Relaxed point defects in Nb3N (Pnma)

Each is one defect in a periodic cell, named by the atoms that it adds and removes. Nearby atoms may have rearranged, and its site needn't be the most stable one. Unless it was free, the lattice is the bulk crystal's, which may come from another functional.

One interstitial H atom (HN8Nb24), relaxed in r2SCAN with the lattice free:
33
Lattice="-5.5294 0.0074 -5.4741 -0.0056 8.0235 5.4695 0.0115 -16.0406 -21.8874" pbc="T T T"
Nb -4.644 -12.62 -23.778
Nb -3.694 -11.463 -21.038
N -2.771 -8.04 -19.172
H -5.034 -9.354 -18.715
Nb -3.13 -10.056 -18.431
Nb -4.627 -7.451 -18.303
Nb -1.878 -7.453 -17.294
Nb -0.411 -10.044 -17.154
N -0.021 -8.039 -16.432
Nb -5.156 -6.026 -15.716
Nb -3.704 -8.617 -15.559
Nb -0.954 -8.609 -14.575
Nb -2.394 -6.028 -14.416
N -2.789 -4.025 -13.695
Nb -4.648 -4.603 -12.833
Nb -1.885 -4.61 -11.818
N -0.027 -4.025 -10.961
Nb -3.705 -3.441 -10.094
Nb -0.95 -3.45 -9.095
N -2.804 -0.012 -8.217
Nb -3.18 -2.02 -7.496
Nb -4.653 0.576 -7.362
Nb -1.893 0.579 -6.343
Nb -0.451 -2.036 -6.202
N -0.033 -0.019 -5.496
Nb -5.16 1.994 -4.768
Nb -3.702 -0.603 -4.628
Nb -0.934 -0.604 -3.617
Nb -2.405 1.991 -3.474
N -2.805 3.997 -2.748
Nb -1.895 3.4 -0.876
N -0.037 3.991 -0.019
Nb -0.936 4.567 1.86

One interstitial Cu atom (CuN16Nb48), relaxed in r2SCAN with the lattice free:
65
Lattice="-0.0007 0 10.9467 -5.5761 8.0346 -5.473 -22.3058 16.0693 0.0014" pbc="T T T"
N -22.314 20.087 -5.449
Nb -6.518 7.445 -3.598
Nb -12.05 12.62 -3.583
Nb -17.668 15.493 -3.558
Nb -23.212 20.668 -3.58
N -8.373 8.029 -2.706
N -13.939 12.047 -2.713
N -19.517 16.079 -2.678
N -25.079 20.093 -2.712
Nb -14.321 14.06 -2.021
Nb -25.361 22.095 -1.959
Nb -5.564 6.025 -0.879
Nb -7.418 8.575 -0.833
Nb -13.027 11.475 -0.846
Nb -18.602 16.669 -0.819
Nb -24.179 19.482 -0.834
Nb -17.118 14.06 -0.694
N -5.518 4.017 0.017
N -16.738 16.067 0.024
N -22.369 20.066 0.017
Cu -7.7 6.025 0.131
Nb -10.79 10.077 0.754
Nb -21.943 18.043 0.755
Nb -3.678 4.587 0.921
Nb -9.392 7.585 0.94
Nb -14.873 12.63 0.877
Nb -20.448 15.485 0.901
Nb -6.474 7.466 1.89
Nb -12.095 12.641 1.876
Nb -17.636 15.487 1.893
Nb -23.245 20.662 1.916
Nb -2.402 1.996 2.063
Nb -13.555 10.055 2.064
N -2.788 4.007 2.795
N -8.363 8.039 2.76
N -13.95 12.057 2.767
N -19.503 16.062 2.761
Nb -14.434 14.06 3.4
Nb -25.476 22.095 3.508
Nb -4.656 3.433 3.634
Nb -10.234 8.625 3.646
Nb -15.81 11.441 3.637
Nb -21.369 16.664 3.614
Nb -7.451 8.611 4.626
Nb -12.995 11.51 4.64
Nb -18.603 16.673 4.639
Nb -24.179 19.486 4.655
Nb -5.959 6.025 4.762
Nb -17.11 14.06 4.781
N -5.587 4.031 5.492
N -5.587 8.02 5.492
N -22.248 16.069 5.491
N -16.792 16.088 5.49
Nb -10.747 10.043 6.213
Nb -21.9 18.077 6.214
Nb -9.296 7.456 6.35
Nb -3.719 4.6 6.374
Nb -14.968 12.5 6.414
Nb -20.408 15.498 6.395
Nb -2.385 2.013 7.515
Nb -13.538 10.038 7.516
Nb -4.64 3.422 9.086
Nb -10.234 8.644 9.11
Nb -15.811 11.46 9.12
Nb -21.386 16.653 9.109

One interstitial O atom (N16Nb48O), relaxed in r2SCAN with the lattice free:
65
Lattice="0.0176 0 10.9464 5.5288 8.0459 -5.4643 -0.0351 16.0918 -21.8927" pbc="T T T"
Nb 3.633 19.497 -22.751
Nb 5.209 22.112 -22.642
Nb 4.591 20.671 -20.043
Nb 3.14 18.063 -19.879
N 2.734 20.014 -19.104
Nb 0.885 16.662 -18.29
Nb 3.641 16.658 -17.276
Nb 3.672 19.503 -17.265
Nb 5.12 22.112 -17.126
N -0.021 16.081 -16.435
N 5.481 16.096 -16.419
Nb 1.831 15.498 -15.535
Nb 4.597 15.497 -14.544
Nb 4.602 20.683 -14.534
Nb 3.137 18.091 -14.39
N 2.748 16.079 -13.667
N 2.744 20.099 -13.674
Nb 2.368 14.066 -12.944
Nb 0.899 11.467 -12.808
Nb 0.899 16.665 -12.808
Nb 3.671 11.477 -11.801
Nb 3.671 16.655 -11.801
Nb 5.117 14.066 -11.663
N -0.015 12.072 -10.944
N -0.015 16.061 -10.944
Nb 0.367 10.068 -10.221
Nb 1.843 12.642 -10.073
Nb 1.843 15.49 -10.073
Nb 4.615 12.649 -9.069
Nb 4.615 15.483 -9.069
Nb 3.157 10.069 -8.932
N 2.752 8.118 -8.158
N 2.757 12.069 -8.205
N 2.757 16.064 -8.205
Nb 2.36 14.066 -7.476
Nb 0.885 8.626 -7.337
Nb 0.903 11.47 -7.344
Nb 3.689 8.629 -6.319
Nb 3.658 11.474 -6.33
Nb 5.164 14.066 -6.192
N -0.002 8.026 -5.464
N 5.499 12.036 -5.473
N -0.003 12.052 -5.489
Nb 0.389 10.044 -4.75
Nb 1.856 7.45 -4.605
Nb 1.849 12.634 -4.589
Nb 4.619 7.449 -3.587
Nb 4.615 12.635 -3.598
Nb 3.155 10.041 -3.443
N 2.761 8.033 -2.727
N 2.766 12.053 -2.72
Nb 2.368 6.02 -2.011
Nb 0.904 3.41 -1.869
Nb 0.904 8.63 -1.869
Nb 3.668 8.635 -0.858
Nb 0.384 1.972 0.725
Nb 1.815 4.501 0.861
Nb 1.815 7.539 0.861
O 3.035 6.02 1.522
Nb 4.626 7.461 1.85
Nb 2.464 6.02 3.541
Nb 0.902 3.415 3.61
N 0.015 4.015 5.482
Nb 0.406 1.997 6.197
Nb 1.873 4.59 6.341

One interstitial B atom (BN16Nb48), relaxed in r2SCAN with the lattice free:
65
Lattice="0.0186 0 10.9233 5.5554 8.0029 -5.452 -0.0371 16.0059 -21.8467" pbc="T T T"
Nb 3.672 19.414 -22.731
Nb 5.133 21.987 -22.525
Nb 2.855 18.004 -19.975
Nb 4.586 20.47 -19.947
N 2.684 15.997 -19.125
B 4.842 18.004 -19.015
Nb 0.857 16.574 -18.241
Nb 3.701 16.616 -17.295
Nb 3.701 19.392 -17.295
Nb 5.144 21.993 -17.114
N -0.008 15.991 -16.359
N 5.535 24.001 -16.39
Nb 1.862 15.408 -15.531
Nb 4.638 15.435 -14.519
Nb 4.638 20.573 -14.519
Nb 3.154 18.004 -14.412
N 2.774 16.009 -13.664
N 2.774 19.999 -13.664
Nb 2.387 14.018 -12.93
Nb 0.976 11.415 -12.766
Nb 0.905 16.584 -12.803
Nb 3.716 11.432 -11.766
Nb 3.69 16.594 -11.807
Nb 5.151 14.021 -11.602
N -0.003 11.988 -10.937
Nb 0.394 10.001 -10.178
Nb 1.861 12.58 -10.056
Nb 1.842 15.396 -10.085
Nb 4.65 12.613 -9.037
Nb 4.604 15.538 -9.024
Nb 3.186 10.001 -8.906
N 2.78 12.003 -8.191
Nb 2.38 14.005 -7.471
Nb 0.921 8.588 -7.318
Nb 0.921 11.414 -7.318
Nb 3.689 8.58 -6.326
Nb 3.689 11.421 -6.326
Nb 5.163 14.015 -6.191
N 5.553 12.007 -5.467
N 0.011 4.01 -5.435
N -0.005 8.023 -5.446
N -0.005 11.979 -5.446
Nb 0.405 10.001 -4.682
Nb 1.865 7.402 -4.588
Nb 1.865 12.6 -4.588
Nb 4.648 7.393 -3.597
Nb 4.648 12.609 -3.597
Nb 3.205 10.001 -3.432
N 2.826 7.989 -2.724
N 2.826 12.013 -2.724
Nb 2.406 5.984 -2.006
Nb 0.923 3.418 -1.88
Nb 0.994 8.587 -1.842
Nb 3.735 8.57 -0.843
N 0.016 8.014 -0.014
Nb 0.314 1.998 0.716
Nb 1.86 4.606 0.839
Nb 1.88 7.422 0.867
Nb 4.668 7.388 1.887
N 2.721 4.005 2.722
N 2.799 7.998 2.732
Nb 2.398 5.996 3.452
Nb 0.894 3.428 3.606
Nb 0.422 1.998 6.196
Nb 1.9 4.594 6.315

One interstitial C atom (CN16Nb48), relaxed in r2SCAN with the lattice free:
65
Lattice="0.0236 0 10.9153 5.545 8.0032 -5.4454 -0.0471 16.0065 -21.8307" pbc="T T T"
Nb 3.658 19.426 -22.672
Nb 5.126 22.02 -22.532
Nb 4.612 20.608 -19.941
Nb 3.164 18.004 -19.778
N 2.783 20.014 -19.067
Nb 0.946 16.606 -18.202
Nb 3.702 16.574 -17.194
Nb 3.702 19.434 -17.194
Nb 5.13 22.022 -17.024
N -0.026 12.007 -16.366
N -0.007 16.022 -16.361
Nb 1.853 15.426 -15.491
Nb 4.635 15.394 -14.465
Nb 4.635 20.614 -14.465
Nb 3.172 18.004 -14.337
N 2.704 12.011 -13.631
N 2.767 16.003 -13.62
N 2.768 20.005 -13.62
Nb 2.368 14.002 -12.898
Nb 0.874 11.429 -12.753
Nb 0.911 16.591 -12.744
Nb 3.724 11.387 -11.804
Nb 3.682 16.583 -11.757
Nb 5.149 13.988 -11.617
N 0.007 12.013 -10.871
Nb 0.401 10.001 -10.164
Nb 1.877 12.599 -10.046
Nb 1.857 15.416 -10.024
Nb 4.644 12.573 -9.024
Nb 4.636 15.401 -9.026
Nb 3.164 10.001 -8.923
N 2.783 11.997 -8.175
N 2.807 15.994 -8.151
Nb 2.39 13.992 -7.441
Nb 0.918 8.581 -7.317
Nb 0.918 11.421 -7.317
Nb 3.698 8.59 -6.315
Nb 3.698 11.412 -6.315
Nb 5.154 13.986 -6.109
N -0.003 7.995 -5.451
Nb 0.324 10.001 -4.724
Nb 1.855 7.398 -4.598
Nb 1.855 12.604 -4.598
Nb 4.615 7.512 -3.54
Nb 2.937 10.001 -3.541
Nb 4.616 12.49 -3.54
N 2.728 7.992 -2.715
C 4.877 10.001 -2.613
Nb 2.392 6 -1.983
Nb 0.934 3.411 -1.829
Nb 0.897 8.573 -1.838
Nb 3.747 8.615 -0.888
N 0.013 0.023 0.039
N 0.013 3.973 0.039
N 0.03 7.99 0.045
Nb 0.395 1.998 0.849
Nb 1.881 4.586 0.891
Nb 1.9 7.403 0.87
Nb 4.668 7.43 1.892
N 2.806 8.005 2.741
Nb 2.414 6.011 3.474
Nb 0.993 3.396 3.629
N 0.04 3.98 5.47
Nb 0.434 1.998 6.244
Nb 1.9 4.577 6.34

One interstitial F atom (FN16Nb48), relaxed in r2SCAN with the lattice free:
65
Lattice="0.0012 0.0193 10.9472 5.5398 8.031 -5.4588 -0.0056 16.044 -21.8659" pbc="T T T"
Nb 3.69 19.465 -22.733
Nb 5.156 22.051 -22.597
Nb 4.663 20.646 -20.012
Nb 3.199 18.037 -19.857
N 2.804 20.07 -19.153
Nb 0.931 16.576 -18.286
Nb 3.687 16.636 -17.261
Nb 3.704 19.484 -17.26
Nb 5.198 22.07 -17.124
N 0.022 16.043 -16.423
Nb 1.867 15.457 -15.542
Nb 4.594 15.487 -14.564
Nb 4.641 20.648 -14.521
Nb 3.178 18.061 -14.391
N 2.761 16.049 -13.657
N 2.782 20.069 -13.661
Nb 2.401 14.028 -12.947
Nb 0.924 11.441 -12.816
Nb 0.922 16.633 -12.811
Nb 3.689 11.416 -11.792
Nb 3.687 16.654 -11.789
Nb 5.038 14.126 -11.576
N 0.021 12.034 -10.935
N 0.02 16.043 -10.933
Nb 0.408 10.026 -10.22
Nb 1.877 12.623 -10.072
Nb 1.884 15.46 -10.064
Nb 4.645 12.63 -9.08
Nb 4.659 15.486 -9.012
Nb 3.192 10.027 -8.932
N 2.793 12.039 -8.21
N 2.791 16.048 -8.194
Nb 2.405 14.041 -7.47
Nb 0.927 8.604 -7.34
Nb 0.936 11.441 -7.343
Nb 3.71 8.61 -6.336
Nb 3.708 11.457 -6.341
Nb 5.179 14.043 -6.167
N 0.008 8.056 -5.452
N 0.019 12.037 -5.478
Nb 0.406 10.041 -4.747
Nb 1.862 7.442 -4.597
Nb 1.874 12.634 -4.603
Nb 4.636 7.429 -3.613
Nb 4.591 12.528 -3.624
Nb 3.167 10.013 -3.458
N 2.779 8.011 -2.729
N 2.765 12.02 -2.725
Nb 2.393 6.012 -2.011
Nb 0.93 3.403 -1.889
Nb 0.925 8.617 -1.855
Nb 3.7 8.606 -0.864
N 0.033 3.993 -0.019
N 0.013 8.03 0.005
Nb 0.422 1.985 0.712
Nb 1.899 4.576 0.831
Nb 1.879 7.449 0.872
Nb 4.662 7.461 1.858
N 2.798 8.054 2.737
F 0.568 5.388 3.158
Nb 2.608 6.074 3.514
Nb 0.98 3.305 3.611
N 0.021 4.038 5.425
Nb 0.414 2.011 6.166
Nb 1.872 4.602 6.345
